Relaxed structures: R-3m YOF(0001) on Cm AlGa3N4(010) [wurtzite (11-20)]

9 cells of YOF(0001) on 2 of AlGa3N4(010), with [11-20] along [001]; the film is strained by +4.5% and −3.6% in the plane and −0.1% along its normal. The learned potential PET-MAD placed the film on the substrate, for up to three pairs of terminations. DFT then relaxed up to 6 Å on each side of the interface, with the rest of the substrate held and the rest of the film rigid, and the same atoms of each slab alone.

The interface (24 Al, 54 F, 72 Ga, 96 N, 54 O and 54 Y atoms), relaxed in r2SCAN+rVV10:
354
Lattice="-10.9508 0 0 -5.4764 -10.2742 0 0 0 50.4" pbc="T T F"
N -15.55 -9.629 6.784
N -10.075 -9.629 6.784
N -10.048 -4.421 6.826
N -4.573 -4.421 6.826
N -8.239 -1.91 6.839
N -2.764 -1.91 6.839
N -13.671 -7.058 6.892
N -8.196 -7.058 6.892
Ga -9.869 -7.825 7.048
Ga -4.394 -7.825 7.048
Ga -8.414 -5.245 7.033
Ga -2.938 -5.245 7.033
Ga -8.394 -0.103 7.036
Ga -2.919 -0.103 7.036
Al -9.859 -2.663 7.067
Al -4.383 -2.663 7.067
Ga -10.977 -10.272 8.352
Ga -5.502 -10.272 8.352
N -12.781 -9.584 8.392
N -7.306 -9.584 8.392
Al -12.762 -7.685 8.384
Al -7.287 -7.685 8.384
N -10.992 -7.071 8.402
N -5.516 -7.071 8.402
Ga -10.965 -5.12 8.353
Ga -5.49 -5.12 8.353
N -12.778 -4.493 8.394
N -7.302 -4.493 8.394
Ga -7.282 -2.554 8.363
Ga -1.807 -2.554 8.363
N -10.915 -1.951 8.417
N -5.44 -1.951 8.417
Ga -13.69 -10.26 10.009
Ga -8.214 -10.26 10.009
N -15.528 -9.641 9.973
N -10.052 -9.641 9.973
Ga -10.033 -7.693 10.01
Ga -4.557 -7.693 10.01
N -13.644 -7.101 9.991
N -8.168 -7.101 9.991
Ga -8.221 -5.138 10.003
Ga -2.745 -5.138 10.003
N -10.043 -4.46 9.978
N -4.568 -4.46 9.978
Al -10.03 -2.558 10.009
Al -4.554 -2.558 10.009
N -8.238 -1.939 9.985
N -2.763 -1.939 9.985
N -12.769 -9.585 11.566
N -7.293 -9.585 11.566
Al -12.774 -7.687 11.566
Al -7.298 -7.687 11.566
N -10.986 -7.069 11.566
N -5.511 -7.069 11.566
Ga -10.942 -5.117 11.566
Ga -5.466 -5.117 11.566
N -12.775 -4.5 11.566
N -7.3 -4.5 11.566
Ga -7.299 -2.556 11.566
Ga -1.824 -2.556 11.566
N -10.91 -1.962 11.566
N -5.435 -1.962 11.566
Ga -5.476 -0.001 11.566
Ga 0 -0.001 11.566
Ga -13.68 -10.254 13.147
Ga -8.204 -10.254 13.147
N -15.513 -9.637 13.147
N -10.038 -9.637 13.147
Ga -10.037 -7.693 13.147
Ga -4.562 -7.693 13.147
N -13.648 -7.099 13.147
N -8.173 -7.099 13.147
Ga -8.214 -5.138 13.147
Ga -2.738 -5.138 13.147
N -10.03 -4.448 13.147
N -4.555 -4.448 13.147
Al -10.036 -2.55 13.147
Al -4.56 -2.55 13.147
N -8.248 -1.932 13.147
N -2.773 -1.932 13.147
N -12.769 -9.585 14.728
N -7.293 -9.585 14.728
Al -12.774 -7.687 14.728
Al -7.298 -7.687 14.728
N -10.986 -7.069 14.728
N -5.511 -7.069 14.728
Ga -10.942 -5.117 14.728
Ga -5.466 -5.117 14.728
N -12.775 -4.5 14.728
N -7.3 -4.5 14.728
Ga -7.299 -2.556 14.728
Ga -1.824 -2.556 14.728
N -10.91 -1.962 14.728
N -5.435 -1.962 14.728
Ga -5.476 -0.001 14.728
Ga 0 -0.001 14.728
Ga -13.68 -10.254 16.308
Ga -8.204 -10.254 16.308
N -15.513 -9.637 16.308
N -10.038 -9.637 16.308
Ga -10.037 -7.693 16.308
Ga -4.562 -7.693 16.308
N -13.648 -7.099 16.308
N -8.173 -7.099 16.308
Ga -8.214 -5.138 16.308
Ga -2.738 -5.138 16.308
N -10.03 -4.448 16.308
N -4.555 -4.448 16.308
Al -10.036 -2.55 16.308
Al -4.56 -2.55 16.308
N -8.248 -1.932 16.308
N -2.773 -1.932 16.308
N -12.769 -9.585 17.889
N -7.293 -9.585 17.889
Al -12.774 -7.687 17.889
Al -7.298 -7.687 17.889
N -10.986 -7.069 17.889
N -5.511 -7.069 17.889
Ga -10.942 -5.117 17.889
Ga -5.466 -5.117 17.889
N -12.775 -4.5 17.889
N -7.3 -4.5 17.889
Ga -7.299 -2.556 17.889
Ga -1.824 -2.556 17.889
N -10.91 -1.962 17.889
N -5.435 -1.962 17.889
Ga -5.476 -0.001 17.889
Ga 0 -0.001 17.889
Ga -13.675 -10.251 19.471
Ga -8.21 -10.245 19.478
N -15.51 -9.63 19.453
N -10.04 -9.633 19.474
Ga -10.045 -7.687 19.485
Ga -4.56 -7.687 19.463
N -13.649 -7.091 19.462
N -8.184 -7.101 19.455
Ga -13.681 -5.134 19.49
Ga -8.212 -5.144 19.477
N -10.031 -4.459 19.472
N -4.548 -4.444 19.468
Al -10.029 -2.562 19.452
Al -4.557 -2.545 19.468
N -8.243 -1.93 19.463
N -2.772 -1.924 19.461
Ga -10.945 -10.268 21.05
Al -12.769 -7.677 21.036
Al -7.314 -7.691 21.027
N -5.522 -7.056 21.024
Ga -10.945 -5.127 21.05
Ga -5.47 -5.109 21.025
Ga -7.281 -2.566 21.021
Ga -1.826 -2.553 21.017
N -10.913 -1.972 21.008
N -5.42 -1.959 21.045
Ga -0.024 -0.014 20.993
N -12.767 -9.586 21.054
N -7.316 -9.599 21.08
N -10.979 -7.073 21.077
N -12.783 -4.494 21.096
N -7.312 -4.509 21.067
N -15.512 -9.601 22.535
Ga -13.727 -10.266 22.629
Ga -4.557 -7.683 22.607
N -13.676 -7.056 22.583
N -8.185 -7.12 22.597
Al -10.004 -2.568 22.594
N -8.253 -1.937 22.591
N -2.784 -1.919 22.631
Ga -8.22 -10.246 22.73
N -10.047 -9.608 22.683
Ga -10.062 -7.666 22.744
Ga -8.231 -5.162 22.703
Ga -2.733 -5.106 22.743
N -10.049 -4.471 22.65
N -4.54 -4.436 22.651
Al -4.571 -2.525 22.684
Ga -5.637 -5.32 23.935
Ga -1.587 -2.618 23.929
Ga -7.197 -2.657 24.013
Ga -5.761 -0.032 23.998
Ga -0.082 -0.036 23.951
Al -12.806 -7.763 24.065
Al -7.211 -7.808 24.069
Ga -11.066 -5.222 24.126
N -10.86 -1.865 24.062
N -5.517 -1.855 24.14
N -12.949 -9.597 24.234
N -5.478 -7.143 24.192
N -7.249 -4.492 24.227
N -7.261 -9.644 24.327
N -11.107 -7.1 24.28
N -12.795 -4.402 24.38
F -8.32 -7.251 25.286
F -13.521 -6.948 25.505
F -9.815 -4.936 25.527
F -15.325 -9.556 25.939
F -7.914 -2.404 25.95
F -11.217 -9.511 26.115
F -4.115 -2.648 26.332
F -6.038 -5.902 26.462
F -11.528 -2.558 26.472
Y -11.436 -7.251 27.006
Y -4.287 -7.239 26.994
Y -7.833 -0.219 26.957
Y -5.999 -3.695 27.111
Y -2.329 -3.748 27.087
Y -9.674 -3.549 27.182
Y -4.216 -0.388 27.219
Y -0.51 -0.317 27.195
Y -7.803 -6.954 27.343
O -13.293 -8.354 27.62
O -11.494 -5.063 27.61
O -4.035 -5.026 27.608
O -6.144 -8.374 27.664
O -9.553 -8.292 27.681
O -6.077 -1.464 27.686
O -9.591 -1.351 27.73
O -2.363 -1.349 27.728
O -7.921 -4.761 27.769
O -4.222 -7.167 29.313
O -5.95 -3.693 29.329
O -11.47 -7.16 29.35
O -2.33 -3.666 29.351
O -9.73 -3.617 29.428
O -7.813 -0.215 29.405
O -4.22 -0.248 29.409
O -0.517 -0.237 29.429
O -7.823 -7.028 29.54
Y -13.307 -8.3 29.897
Y -11.492 -4.915 29.89
Y -4.151 -4.914 29.87
Y -6.031 -1.417 29.944
Y -9.667 -8.277 29.964
Y -6.011 -8.287 29.978
Y -7.845 -4.772 30.003
Y -9.642 -1.374 29.978
Y -2.352 -1.44 29.972
F -15.134 -9.364 31.019
F -11.476 -9.366 31.021
F -7.846 -9.393 31.001
F -13.316 -5.972 30.955
F -9.691 -5.923 31
F -5.963 -5.909 31.003
F -11.504 -2.486 31.028
F -7.812 -2.545 30.988
F -4.181 -2.523 30.99
F -13.309 -8.139 32.349
F -9.659 -8.139 32.349
F -6.008 -8.139 32.349
F -11.483 -4.715 32.349
F -7.833 -4.715 32.349
F -4.183 -4.715 32.349
F -9.658 -1.29 32.349
F -6.008 -1.29 32.349
F -2.357 -1.29 32.349
Y -15.135 -9.277 33.4
Y -11.485 -9.277 33.4
Y -7.834 -9.277 33.4
Y -13.309 -5.852 33.4
Y -9.659 -5.852 33.4
Y -6.009 -5.852 33.4
Y -11.484 -2.427 33.4
Y -7.834 -2.427 33.4
Y -4.183 -2.427 33.4
O -11.484 -7.033 33.952
O -7.834 -7.033 33.952
O -4.184 -7.033 33.952
O -9.659 -3.608 33.952
O -6.009 -3.608 33.952
O -2.358 -3.608 33.952
O -7.833 -0.184 33.952
O -4.183 -0.184 33.952
O -0.533 -0.184 33.952
O -15.134 -9.27 35.67
O -11.484 -9.27 35.67
O -7.833 -9.27 35.67
O -13.308 -5.845 35.67
O -9.658 -5.845 35.67
O -6.008 -5.845 35.67
O -11.483 -2.42 35.67
O -7.833 -2.42 35.67
O -4.182 -2.42 35.67
Y -11.484 -7.027 36.223
Y -7.834 -7.027 36.223
Y -4.183 -7.027 36.223
Y -9.658 -3.602 36.223
Y -6.008 -3.602 36.223
Y -2.358 -3.602 36.223
Y -7.833 -0.177 36.223
Y -4.183 -0.177 36.223
Y -0.532 -0.177 36.223
F -13.308 -8.164 37.274
F -9.658 -8.164 37.274
F -6.007 -8.164 37.274
F -11.483 -4.739 37.274
F -7.832 -4.739 37.274
F -4.182 -4.739 37.274
F -9.657 -1.314 37.274
F -6.007 -1.314 37.274
F -2.357 -1.314 37.274
F -11.483 -6.998 38.62
F -7.833 -6.998 38.62
F -4.183 -6.998 38.62
F -9.658 -3.573 38.62
F -6.008 -3.573 38.62
F -2.357 -3.573 38.62
F -7.833 -0.148 38.62
F -4.182 -0.148 38.62
F -0.532 -0.148 38.62
Y -13.307 -8.083 39.686
Y -9.657 -8.083 39.686
Y -6.006 -8.083 39.686
Y -11.481 -4.658 39.686
Y -7.831 -4.658 39.686
Y -4.181 -4.658 39.686
Y -9.656 -1.233 39.686
Y -6.006 -1.233 39.686
Y -2.355 -1.233 39.686
O -15.133 -9.27 40.242
O -11.483 -9.27 40.242
O -7.832 -9.27 40.242
O -13.308 -5.845 40.242
O -9.657 -5.845 40.242
O -6.007 -5.845 40.242
O -11.482 -2.42 40.242
O -7.832 -2.42 40.242
O -4.182 -2.42 40.242
O -13.306 -8.034 41.928
O -9.656 -8.034 41.928
O -6.006 -8.034 41.928
O -11.481 -4.61 41.928
O -7.83 -4.61 41.928
O -4.18 -4.61 41.928
O -9.655 -1.185 41.928
O -6.005 -1.185 41.928
O -2.355 -1.185 41.928
Y -15.131 -9.243 42.491
Y -11.481 -9.243 42.491
Y -7.831 -9.243 42.491
Y -13.306 -5.819 42.491
Y -9.656 -5.819 42.491
Y -6.005 -5.819 42.491
Y -11.48 -2.394 42.491
Y -7.83 -2.394 42.491
Y -4.18 -2.394 42.491
F -13.305 -10.26 43.572
F -9.655 -10.26 43.572
F -6.004 -10.26 43.572
F -11.48 -6.836 43.572
F -7.829 -6.836 43.572
F -4.179 -6.836 43.572
F -9.654 -3.411 43.572
F -6.004 -3.411 43.572
F -2.354 -3.411 43.572

The strained slab of R-3m YOF(0001) alone (54 F, 54 O and 54 Y atoms), relaxed in r2SCAN+rVV10:
162
Lattice="-10.9508 0 0 -5.4764 -10.2742 0 0 0 30.72" pbc="T T F"
F -15.131 -9.551 6.616
F -11.481 -9.543 6.619
F -7.83 -9.548 6.618
F -13.305 -6.122 6.617
F -9.655 -6.122 6.618
F -6.005 -6.122 6.617
F -11.48 -2.698 6.617
F -7.829 -2.697 6.618
F -4.179 -2.698 6.617
Y -11.481 -7.136 7.696
Y -7.83 -7.135 7.697
Y -4.18 -7.134 7.697
Y -9.655 -3.711 7.697
Y -6.005 -3.71 7.696
Y -2.355 -3.71 7.697
Y -7.83 -0.285 7.696
Y -4.179 -0.285 7.697
Y -0.529 -0.286 7.696
O -13.307 -8.344 8.253
O -9.655 -8.343 8.254
O -6.004 -8.344 8.253
O -11.48 -4.919 8.253
O -7.83 -4.918 8.254
O -4.18 -4.918 8.254
O -9.655 -1.495 8.254
O -6.005 -1.493 8.253
O -2.355 -1.494 8.253
O -11.481 -7.108 9.94
O -7.83 -7.107 9.941
O -4.181 -7.107 9.941
O -9.656 -3.683 9.941
O -6.005 -3.682 9.94
O -2.355 -3.683 9.941
O -7.83 -0.258 9.94
O -4.18 -0.258 9.94
O -0.53 -0.258 9.94
Y -13.307 -8.294 10.497
Y -9.656 -8.294 10.497
Y -6.006 -8.294 10.497
Y -11.481 -4.87 10.497
Y -7.83 -4.869 10.497
Y -4.181 -4.869 10.498
Y -9.656 -1.445 10.497
Y -6.005 -1.444 10.497
Y -2.355 -1.445 10.497
F -15.132 -9.388 11.553
F -11.482 -9.388 11.552
F -7.831 -9.387 11.553
F -13.306 -5.963 11.553
F -9.656 -5.964 11.552
F -6.006 -5.962 11.553
F -11.481 -2.538 11.553
F -7.831 -2.538 11.552
F -4.18 -2.539 11.552
F -13.307 -8.162 12.907
F -9.657 -8.162 12.907
F -6.007 -8.162 12.907
F -11.482 -4.737 12.907
F -7.831 -4.737 12.907
F -4.181 -4.737 12.907
F -9.656 -1.312 12.907
F -6.006 -1.312 12.907
F -2.356 -1.312 12.907
Y -15.133 -9.299 13.958
Y -11.483 -9.299 13.958
Y -7.833 -9.299 13.958
Y -13.308 -5.874 13.958
Y -9.658 -5.874 13.958
Y -6.007 -5.874 13.958
Y -11.482 -2.449 13.958
Y -7.832 -2.449 13.958
Y -4.182 -2.449 13.958
O -11.483 -7.055 14.51
O -7.832 -7.055 14.51
O -4.182 -7.055 14.51
O -9.657 -3.63 14.51
O -6.007 -3.63 14.51
O -2.357 -3.63 14.51
O -7.832 -0.206 14.51
O -4.181 -0.206 14.51
O -0.531 -0.206 14.51
O -15.132 -9.292 16.228
O -11.482 -9.292 16.228
O -7.832 -9.292 16.228
O -13.307 -5.867 16.228
O -9.656 -5.867 16.228
O -6.006 -5.867 16.228
O -11.481 -2.442 16.228
O -7.831 -2.442 16.228
O -4.181 -2.442 16.228
Y -11.482 -7.049 16.781
Y -7.832 -7.049 16.781
Y -4.182 -7.049 16.781
Y -9.657 -3.624 16.781
Y -6.006 -3.624 16.781
Y -2.356 -3.624 16.781
Y -7.831 -0.199 16.781
Y -4.181 -0.199 16.781
Y -0.531 -0.199 16.781
F -13.306 -8.185 17.832
F -9.656 -8.185 17.832
F -6.006 -8.185 17.832
F -11.481 -4.761 17.832
F -7.83 -4.761 17.832
F -4.18 -4.761 17.832
F -9.655 -1.336 17.832
F -6.005 -1.336 17.832
F -2.355 -1.336 17.832
F -11.482 -7.02 19.178
F -7.832 -7.02 19.178
F -4.181 -7.02 19.178
F -9.656 -3.595 19.178
F -6.006 -3.595 19.178
F -2.356 -3.595 19.178
F -7.831 -0.17 19.178
F -4.181 -0.17 19.178
F -0.53 -0.17 19.178
Y -13.305 -8.105 20.244
Y -9.655 -8.105 20.244
Y -6.005 -8.105 20.244
Y -11.48 -4.68 20.244
Y -7.829 -4.68 20.244
Y -4.179 -4.68 20.244
Y -9.654 -1.255 20.244
Y -6.004 -1.255 20.244
Y -2.354 -1.255 20.244
O -15.131 -9.292 20.8
O -11.481 -9.292 20.8
O -7.831 -9.292 20.8
O -13.306 -5.867 20.8
O -9.656 -5.867 20.8
O -6.005 -5.867 20.8
O -11.48 -2.442 20.8
O -7.83 -2.442 20.8
O -4.18 -2.442 20.8
O -13.304 -8.056 22.486
O -9.654 -8.056 22.486
O -6.004 -8.056 22.486
O -11.479 -4.632 22.486
O -7.829 -4.632 22.486
O -4.178 -4.632 22.486
O -9.653 -1.207 22.486
O -6.003 -1.207 22.486
O -2.353 -1.207 22.486
Y -15.13 -9.265 23.05
Y -11.48 -9.265 23.05
Y -7.829 -9.265 23.05
Y -13.304 -5.841 23.05
Y -9.654 -5.841 23.05
Y -6.004 -5.841 23.05
Y -11.479 -2.416 23.05
Y -7.829 -2.416 23.05
Y -4.178 -2.416 23.05
F -11.478 -6.858 24.13
F -7.828 -6.858 24.13
F -4.177 -6.858 24.13
F -9.652 -3.433 24.13
F -6.002 -3.433 24.13
F -2.352 -3.433 24.13
F -7.827 -0.008 24.13
F -4.177 -0.008 24.13
F -0.526 -0.008 24.13
